Relaxed structures from a DFT study of interstitial La at the Frank partial of interstitial type in Si (Fd-3m)

They can include metastable forms and reference structures, such as a clean host or a free molecule. Learned potentials proposed many of the starting structures, and made any amorphous part.

The defect in the dipole's cell (LaSi624, charge -1), relaxed in r2SCAN:
625
Lattice="20.0514 -20.3168 -0.0005 20.2121 20.3168 -0.0013 0 0 15.3992" pbc="T T T"
Si 25.349 -12.399 0.009
Si 25.37 -10.058 0.037
Si 18.641 -9.759 0.014
Si 14.115 -9.141 0.007
Si 20.893 -9.012 0.027
Si 14.143 -6.753 0.04
Si 23.331 5.922 0.039
Si 25.559 6.805 0.032
Si 18.809 9.02 0.026
Si 25.599 9.196 0.005
Si 21.057 9.776 0.008
Si 14.335 10.034 0.041
Si 14.358 12.375 0.012
Si 27.656 -9.536 0.075
Si 27.67 -7.156 0.079
Si 20.927 -6.661 0.056
Si 29.965 -6.695 0.108
Si 23.21 -5.976 0.064
Si 16.375 -5.89 0.056
Si 23.255 -3.599 0.084
Si 16.388 -3.513 0.101
Si 25.55 -2.892 0.084
Si 11.808 -2.801 0.113
Si 18.663 -2.738 0.101
Si 21.028 2.751 0.092
Si 14.164 2.89 0.146
Si 23.299 3.542 0.066
Si 16.449 3.602 0.115
Si 16.499 5.976 0.078
Si 9.775 6.552 0.111
Si 18.777 6.67 0.057
Si 12.047 7.112 0.087
Si 12.055 9.481 0.062
Si 29.992 -4.342 0.186
Si 18.7 -0.368 0.169
Si 20.968 0.381 0.152
Si 9.751 4.159 0.162
Si 14.174 0.474 0.263
Si 11.915 -0.291 0.418
Si 8.298 -1.333 1.477
Si 6.011 -1.132 1.607
La 28.135 0.149 1.724
Si 5.942 1.128 1.663
Si 31.255 1.263 1.736
Si 22.085 18.356 1.75
Si 19.721 -19.145 1.783
Si 6.4 -4.762 1.843
Si 8.517 -3.627 1.841
Si 35.893 -1.962 1.802
Si 33.786 -1.148 1.766
Si 33.585 1.109 1.77
Si 3.83 1.956 1.756
Si 37.781 1.979 1.784
Si 22.137 16.016 1.842
Si 19.936 19.161 1.78
Si 24.104 -16.062 1.875
Si 17.536 -15.994 1.863
Si 19.734 -15.202 1.87
Si 26.434 -13.257 1.933
Si 13.054 -13.202 1.884
Si 19.741 -12.869 1.903
Si 15.241 -12.226 1.901
Si 21.98 -12.142 1.917
Si 15.266 -9.864 1.928
Si 22.012 -9.804 1.948
Si 10.811 -9.553 1.894
Si 17.497 -9.013 1.943
Si 10.876 -7.182 1.887
Si 33.357 -4.774 1.922
Si 35.643 -4.264 1.888
Si 26.749 3.549 1.948
Si 31.131 3.625 1.86
Si 6.35 4.736 1.895
Si 33.258 4.778 1.863
Si 26.747 6.011 1.928
Si 28.84 7.22 1.888
Si 22.21 9.037 1.932
Si 28.905 9.594 1.89
Si 17.693 9.815 1.947
Si 24.437 9.9 1.918
Si 17.719 12.15 1.917
Si 24.449 12.257 1.887
Si 19.95 12.887 1.895
Si 13.279 13.217 1.941
Si 26.635 13.23 1.867
Si 19.944 15.219 1.864
Si 28.744 -10.458 2.003
Si 24.292 -9.178 1.963
Si 31.047 -7.614 2.003
Si 24.332 -6.81 1.986
Si 17.527 -6.65 1.976
Si 26.62 -6.19 2.002
Si 12.986 -6.011 1.967
Si 19.792 -5.879 1.985
Si 26.672 -3.767 2.025
Si 12.979 -3.582 2.027
Si 19.827 -3.515 2.015
Si 22.122 -2.795 2.016
Si 15.236 -2.729 2.034
Si 22.189 -0.422 2.037
Si 24.49 0.367 2.019
Si 17.596 2.799 2.04
Si 24.484 2.755 1.98
Si 19.883 3.532 2.015
Si 19.922 5.896 1.982
Si 13.111 6.194 2.024
Si 22.183 6.674 1.961
Si 15.39 6.818 2
Si 8.688 7.484 2.021
Si 15.42 9.179 1.971
Si 10.979 10.357 1.997
Si 28.982 -3.176 2.066
Si 17.568 0.424 2.097
Si 10.785 3.155 2.122
Si 13.067 3.792 2.061
Si 15.305 -0.338 2.159
Si 10.87 0.721 2.417
Si 8.82 -0.061 3.338
Si 5.033 -1.922 3.554
Si 7.141 1.598 3.583
Si 20.738 -18.342 3.71
Si 32.649 -1.659 3.7
Si 2.877 -1.154 3.666
Si 36.858 -1.145 3.732
Si 30.959 -0.029 3.709
Si 2.827 1.158 3.682
Si 36.786 1.169 3.706
Si 34.625 1.936 3.664
Si 18.942 18.356 3.72
Si 20.813 -15.999 3.791
Si 23.032 -15.263 3.803
Si 16.437 -15.225 3.791
Si 16.412 -12.9 3.822
Si 23.069 -12.949 3.839
Si 18.63 -12.096 3.832
Si 11.959 -10.213 3.82
Si 7.597 -7.699 3.794
Si 9.723 -6.529 3.8
Si 5.193 -4.211 3.758
Si 9.742 -4.143 3.787
Si 32.25 -3.941 3.839
Si 7.434 3.882 3.816
Si 29.963 4.197 3.819
Si 34.474 4.234 3.782
Si 29.99 6.579 3.813
Si 32.111 7.743 3.812
Si 25.609 9.171 3.829
Si 27.758 10.254 3.812
Si 21.064 12.117 3.821
Si 16.631 12.948 3.844
Si 23.275 12.932 3.802
Si 16.658 15.262 3.816
Si 23.235 15.252 3.769
Si 18.869 16.012 3.789
Si 25.349 -12.396 3.858
Si 25.374 -10.054 3.887
Si 18.647 -9.753 3.864
Si 27.658 -9.531 3.921
Si 14.114 -9.146 3.855
Si 20.899 -9.006 3.876
Si 27.681 -7.152 3.924
Si 14.143 -6.756 3.886
Si 20.937 -6.654 3.906
Si 29.975 -6.691 3.915
Si 23.222 -5.966 3.916
Si 16.378 -5.89 3.904
Si 23.265 -3.588 3.941
Si 16.395 -3.512 3.947
Si 18.675 -2.736 3.945
Si 29.139 -1.47 3.932
Si 21.049 2.748 3.93
Si 23.327 3.53 3.913
Si 23.344 5.909 3.878
Si 16.498 5.976 3.926
Si 18.775 6.671 3.901
Si 25.583 6.766 3.854
Si 18.808 9.021 3.873
Si 12.052 9.488 3.937
Si 21.056 9.776 3.85
Si 14.333 10.037 3.897
Si 14.356 12.377 3.873
Si 29.947 -4.338 3.985
Si 25.558 -2.886 3.961
Si 11.806 -2.802 3.961
Si 18.74 -0.366 3.992
Si 21.031 0.376 3.967
Si 14.163 2.89 3.994
Si 27.926 2.852 3.974
Si 16.448 3.603 3.96
Si 9.749 4.161 4.013
Si 9.774 6.555 3.963
Si 12.045 7.117 3.951
Si 25.557 -0.462 4.062
Si 14.168 0.473 4.107
Si 11.909 -0.292 4.264
Si 27.769 0.365 4.674
Si 8.296 -1.333 5.325
Si 6.009 -1.132 5.456
Si 5.938 1.128 5.514
Si 19.728 -19.142 5.638
Si 33.785 -1.129 5.637
Si 33.721 1.135 5.603
Si 31.448 1.356 5.565
Si 3.826 1.958 5.608
Si 37.79 1.983 5.641
Si 22.091 18.356 5.605
Si 19.944 19.163 5.641
Si 24.105 -16.06 5.725
Si 17.538 -15.989 5.713
Si 19.737 -15.199 5.72
Si 13.064 -13.194 5.738
Si 10.813 -9.555 5.743
Si 10.873 -7.182 5.735
Si 6.399 -4.762 5.69
Si 35.634 -4.262 5.741
Si 8.515 -3.628 5.688
Si 35.885 -1.963 5.668
Si 31.17 3.665 5.734
Si 6.351 4.74 5.745
Si 33.288 4.794 5.724
Si 28.837 7.228 5.743
Si 28.902 9.602 5.739
Si 24.437 9.897 5.743
Si 24.448 12.254 5.721
Si 19.953 12.885 5.745
Si 26.633 13.229 5.71
Si 19.948 15.217 5.714
Si 22.139 16.015 5.691
Si 26.436 -13.252 5.783
Si 19.745 -12.866 5.753
Si 15.25 -12.221 5.752
Si 21.983 -12.138 5.766
Si 15.267 -9.862 5.777
Si 22.017 -9.8 5.798
Si 24.297 -9.171 5.813
Si 17.499 -9.012 5.791
Si 24.341 -6.802 5.837
Si 17.526 -6.65 5.824
Si 26.63 -6.179 5.848
Si 12.986 -6.015 5.814
Si 19.791 -5.879 5.834
Si 33.339 -4.758 5.769
Si 19.882 3.531 5.849
Si 19.921 5.895 5.822
Si 26.722 6.065 5.803
Si 22.182 6.675 5.796
Si 15.391 6.818 5.85
Si 22.208 9.037 5.772
Si 15.421 9.179 5.822
Si 17.695 9.814 5.797
Si 17.721 12.149 5.769
Si 13.269 13.234 5.797
Si 28.744 -10.444 5.854
Si 31.022 -7.534 5.871
Si 26.667 -3.76 5.88
Si 12.978 -3.584 5.873
Si 19.826 -3.515 5.866
Si 28.94 -3.082 5.855
Si 22.116 -2.785 5.872
Si 15.236 -2.731 5.878
Si 22.135 -0.41 5.917
Si 17.573 0.423 5.919
Si 17.596 2.797 5.879
Si 24.463 2.763 5.855
Si 26.709 3.633 5.868
Si 13.067 3.79 5.911
Si 13.111 6.19 5.877
Si 8.69 7.494 5.872
Si 10.967 10.413 5.862
Si 15.308 -0.339 5.993
Si 24.398 0.375 5.954
Si 10.785 3.154 5.971
Si 10.867 0.72 6.265
Si 28.748 -0.723 6.69
Si 8.818 -0.06 7.187
Si 5.037 -1.923 7.406
Si 30.855 0.072 7.398
Si 7.138 1.598 7.433
Si 32.542 -1.595 7.529
Si 2.883 -1.155 7.52
Si 2.826 1.158 7.537
Si 34.664 1.944 7.538
Si 20.736 -18.34 7.57
Si 20.816 -15.996 7.641
Si 16.449 -15.22 7.647
Si 7.591 -7.693 7.643
Si 9.722 -6.528 7.649
Si 5.195 -4.213 7.607
Si 9.739 -4.142 7.635
Si 36.86 -1.144 7.589
Si 36.813 1.171 7.576
Si 34.491 4.24 7.644
Si 23.279 12.927 7.646
Si 23.238 15.248 7.616
Si 18.872 16.01 7.638
Si 18.942 18.353 7.576
Si 23.035 -15.26 7.653
Si 16.418 -12.896 7.674
Si 23.072 -12.945 7.688
Si 25.354 -12.388 7.708
Si 18.634 -12.093 7.682
Si 11.954 -10.214 7.673
Si 25.379 -10.043 7.737
Si 18.648 -9.751 7.713
Si 14.113 -9.15 7.705
Si 20.9 -9.003 7.725
Si 14.139 -6.759 7.737
Si 32.244 -3.887 7.686
Si 7.435 3.882 7.665
Si 29.947 4.199 7.674
Si 23.321 5.933 7.729
Si 29.981 6.583 7.669
Si 18.777 6.668 7.747
Si 25.543 6.836 7.7
Si 32.11 7.741 7.664
Si 18.811 9.019 7.72
Si 25.584 9.216 7.677
Si 21.058 9.774 7.697
Si 14.332 10.04 7.746
Si 27.753 10.263 7.661
Si 21.067 12.115 7.669
Si 14.353 12.382 7.72
Si 16.63 12.949 7.694
Si 16.659 15.263 7.663
Si 27.665 -9.513 7.773
Si 27.676 -7.127 7.779
Si 20.936 -6.651 7.754
Si 29.939 -6.544 7.789
Si 23.22 -5.959 7.763
Si 16.373 -5.894 7.752
Si 29.917 -4.121 7.82
Si 23.268 -3.58 7.794
Si 16.387 -3.516 7.796
Si 25.557 -2.851 7.814
Si 11.806 -2.805 7.808
Si 18.663 -2.738 7.793
Si 18.687 -0.366 7.838
Si 20.946 0.384 7.811
Si 21.018 2.756 7.78
Si 14.164 2.886 7.841
Si 27.856 2.917 7.845
Si 16.449 3.6 7.805
Si 23.285 3.554 7.761
Si 16.5 5.974 7.773
Si 9.775 6.556 7.812
Si 12.044 7.123 7.798
Si 12.049 9.499 7.78
Si 25.504 -0.424 7.938
Si 14.172 0.47 7.948
Si 9.75 4.161 7.862
Si 11.912 -0.293 8.108
Si 27.7 0.466 8.369
Si 8.3 -1.331 9.175
Si 6.014 -1.133 9.307
Si 5.939 1.127 9.367
Si 33.652 1.142 9.426
Si 31.363 1.341 9.367
Si 19.73 -19.144 9.502
Si 6.4 -4.76 9.541
Si 8.517 -3.626 9.539
Si 35.837 -1.95 9.502
Si 33.724 -1.12 9.462
Si 3.827 1.958 9.461
Si 37.792 1.982 9.514
Si 22.143 16.008 9.541
Si 22.094 18.351 9.457
Si 19.948 19.161 9.492
Si 24.106 -16.059 9.575
Si 17.545 -15.99 9.567
Si 19.741 -15.199 9.572
Si 26.437 -13.251 9.632
Si 13.062 -13.196 9.588
Si 19.744 -12.867 9.604
Si 15.248 -12.223 9.602
Si 21.981 -12.141 9.616
Si 15.265 -9.863 9.629
Si 22.011 -9.804 9.648
Si 10.811 -9.553 9.597
Si 17.496 -9.015 9.641
Si 10.869 -7.18 9.587
Si 33.342 -4.748 9.601
Si 35.635 -4.255 9.583
Si 31.161 3.659 9.578
Si 6.352 4.741 9.594
Si 33.283 4.791 9.575
Si 26.678 6.148 9.64
Si 28.829 7.244 9.596
Si 22.204 9.046 9.626
Si 28.895 9.614 9.592
Si 17.698 9.812 9.646
Si 24.427 9.917 9.603
Si 17.724 12.147 9.617
Si 24.445 12.268 9.577
Si 19.956 12.882 9.595
Si 13.265 13.243 9.64
Si 26.634 13.232 9.564
Si 19.95 15.214 9.564
Si 28.744 -10.444 9.7
Si 24.289 -9.177 9.663
Si 31.013 -7.514 9.693
Si 24.32 -6.811 9.688
Si 17.521 -6.653 9.674
Si 26.602 -6.188 9.704
Si 12.984 -6.017 9.666
Si 19.784 -5.883 9.682
Si 26.628 -3.773 9.737
Si 12.974 -3.586 9.724
Si 19.812 -3.521 9.715
Si 22.096 -2.786 9.717
Si 15.232 -2.734 9.729
Si 22.034 -0.41 9.745
Si 24.252 0.387 9.743
Si 17.585 2.798 9.732
Si 24.416 2.787 9.694
Si 19.866 3.537 9.704
Si 26.63 3.758 9.668
Si 19.914 5.899 9.675
Si 13.113 6.19 9.722
Si 22.171 6.685 9.653
Si 15.393 6.815 9.698
Si 8.691 7.494 9.72
Si 15.423 9.177 9.669
Si 10.964 10.426 9.698
Si 28.887 -3.081 9.837
Si 15.292 -0.342 9.847
Si 17.547 0.423 9.775
Si 10.788 3.154 9.82
Si 13.07 3.788 9.759
Si 10.876 0.719 10.115
Si 28.717 -0.634 10.388
Si 8.825 -0.061 11.038
Si 30.803 0.062 11.236
Si 5.04 -1.925 11.256
Si 7.146 1.598 11.281
Si 20.738 -18.341 11.428
Si 32.504 -1.6 11.37
Si 2.887 -1.156 11.368
Si 36.837 -1.145 11.422
Si 2.827 1.157 11.391
Si 36.757 1.169 11.424
Si 34.588 1.929 11.386
Si 18.926 18.355 11.416
Si 20.816 -15.998 11.494
Si 23.035 -15.262 11.504
Si 16.445 -15.226 11.495
Si 16.412 -12.902 11.524
Si 23.069 -12.948 11.539
Si 18.629 -12.098 11.532
Si 11.955 -10.211 11.526
Si 7.593 -7.688 11.498
Si 9.723 -6.525 11.504
Si 5.196 -4.214 11.46
Si 9.74 -4.14 11.488
Si 32.272 -3.899 11.532
Si 7.436 3.883 11.514
Si 29.933 4.204 11.506
Si 34.486 4.231 11.49
Si 29.98 6.587 11.516
Si 32.107 7.745 11.512
Si 25.578 9.235 11.537
Si 27.753 10.27 11.519
Si 21.068 12.115 11.523
Si 16.63 12.95 11.538
Si 23.281 12.925 11.508
Si 23.239 15.246 11.473
Si 16.657 15.265 11.507
Si 18.87 16.01 11.485
Si 25.351 -12.394 11.557
Si 25.372 -10.052 11.585
Si 18.642 -9.756 11.564
Si 27.659 -9.529 11.622
Si 14.111 -9.148 11.556
Si 20.893 -9.011 11.575
Si 27.662 -7.147 11.622
Si 14.138 -6.758 11.589
Si 20.923 -6.66 11.605
Si 29.934 -6.596 11.632
Si 23.203 -5.971 11.615
Si 16.371 -5.894 11.604
Si 23.238 -3.593 11.646
Si 16.383 -3.517 11.648
Si 18.656 -2.739 11.645
Si 21.004 2.758 11.634
Si 27.777 3.016 11.575
Si 23.267 3.563 11.611
Si 23.314 5.942 11.584
Si 16.5 5.974 11.626
Si 18.777 6.668 11.604
Si 25.528 6.865 11.561
Si 12.046 7.123 11.64
Si 18.811 9.019 11.574
Si 12.05 9.499 11.616
Si 21.058 9.775 11.555
Si 14.334 10.039 11.59
Si 14.354 12.381 11.56
Si 29.965 -4.206 11.664
Si 25.519 -2.867 11.657
Si 11.808 -2.803 11.662
Si 18.663 -0.367 11.695
Si 25.316 -0.438 11.67
Si 20.909 0.386 11.664
Si 14.164 2.886 11.693
Si 16.448 3.6 11.661
Si 9.752 4.161 11.711
Si 9.776 6.556 11.66
Si 14.175 0.47 11.808
Si 27.404 0.614 11.936
Si 11.915 -0.293 11.965
Si 8.302 -1.332 13.027
Si 6.015 -1.133 13.158
Si 5.947 1.127 13.214
Si 31.255 1.288 13.244
Si 19.706 -19.144 13.347
Si 35.831 -1.951 13.341
Si 33.711 -1.133 13.297
Si 33.569 1.128 13.287
Si 3.837 1.957 13.308
Si 22.089 18.354 13.3
Si 19.941 19.161 13.33
Si 24.107 -16.06 13.425
Si 17.535 -15.995 13.417
Si 19.734 -15.204 13.422
Si 13.056 -13.203 13.434
Si 10.813 -9.545 13.449
Si 10.875 -7.176 13.439
Si 6.401 -4.761 13.395
Si 35.639 -4.257 13.431
Si 8.518 -3.627 13.392
Si 37.759 1.976 13.358
Si 31.151 3.632 13.409
Si 6.353 4.739 13.444
Si 33.272 4.779 13.411
Si 28.834 7.25 13.446
Si 28.905 9.615 13.443
Si 24.448 12.26 13.441
Si 19.954 12.884 13.445
Si 26.635 13.23 13.42
Si 19.947 15.216 13.413
Si 22.139 16.012 13.392
Si 26.436 -13.254 13.481
Si 19.738 -12.872 13.454
Si 15.241 -12.228 13.45
Si 21.976 -12.147 13.466
Si 15.262 -9.867 13.479
Si 22.006 -9.811 13.497
Si 24.284 -9.189 13.513
Si 17.493 -9.019 13.492
Si 31.025 -7.545 13.539
Si 24.313 -6.826 13.536
Si 17.517 -6.657 13.525
Si 26.596 -6.216 13.549
Si 12.987 -6.01 13.518
Si 19.778 -5.888 13.535
Si 33.353 -4.765 13.456
Si 24.418 2.775 13.528
Si 26.628 3.767 13.49
Si 19.917 5.898 13.533
Si 26.689 6.152 13.479
Si 22.175 6.682 13.515
Si 15.393 6.816 13.548
Si 22.206 9.043 13.485
Si 15.423 9.177 13.516
Si 17.696 9.813 13.496
Si 24.434 9.905 13.475
Si 10.968 10.403 13.541
Si 17.722 12.149 13.464
Si 13.272 13.228 13.486
Si 28.743 -10.45 13.552
Si 26.643 -3.807 13.567
Si 12.978 -3.581 13.577
Si 19.803 -3.527 13.567
Si 22.083 -2.797 13.571
Si 15.235 -2.729 13.583
Si 22 -0.422 13.593
Si 17.563 0.424 13.647
Si 24.199 0.378 13.562
Si 17.59 2.799 13.591
Si 19.873 3.534 13.566
Si 13.07 3.787 13.608
Si 13.114 6.187 13.567
Si 8.691 7.489 13.571
Si 28.972 -3.353 13.687
Si 15.302 -0.338 13.709
Si 10.787 3.153 13.671
Si 10.875 0.719 13.967
Si 27.504 0.535 14.314
Si 28.949 -1.299 14.843
Si 8.825 -0.062 14.889
Si 5.036 -1.923 15.104
Si 7.147 1.597 15.133
Si 2.881 -1.155 15.215
Si 30.881 -0.038 15.151
Si 2.83 1.157 15.231
Si 34.546 1.919 15.235
Si 20.741 -18.343 15.262
Si 20.814 -16 15.341
Si 16.431 -15.232 15.344
Si 7.599 -7.695 15.35
Si 5.194 -4.212 15.31
Si 9.744 -4.141 15.339
Si 32.593 -1.651 15.256
Si 36.841 -1.147 15.26
Si 36.728 1.167 15.274
Si 27.903 2.92 15.286
Si 29.956 4.226 15.328
Si 34.467 4.223 15.336
Si 23.236 15.25 15.323
Si 18.868 16.012 15.334
Si 18.929 18.357 15.257
Si 23.033 -15.264 15.353
Si 23.067 -12.951 15.388
Si 16.405 -12.907 15.373
Si 18.624 -12.101 15.382
Si 11.964 -10.204 15.373
Si 9.724 -6.526 15.354
Si 32.28 -3.94 15.391
Si 25.471 -0.468 15.357
Si 7.436 3.882 15.365
Si 30.004 6.595 15.358
Si 32.115 7.757 15.358
Si 27.757 10.261 15.37
Si 21.065 12.117 15.374
Si 16.631 12.949 15.387
Si 23.277 12.93 15.36
Si 16.657 15.264 15.359
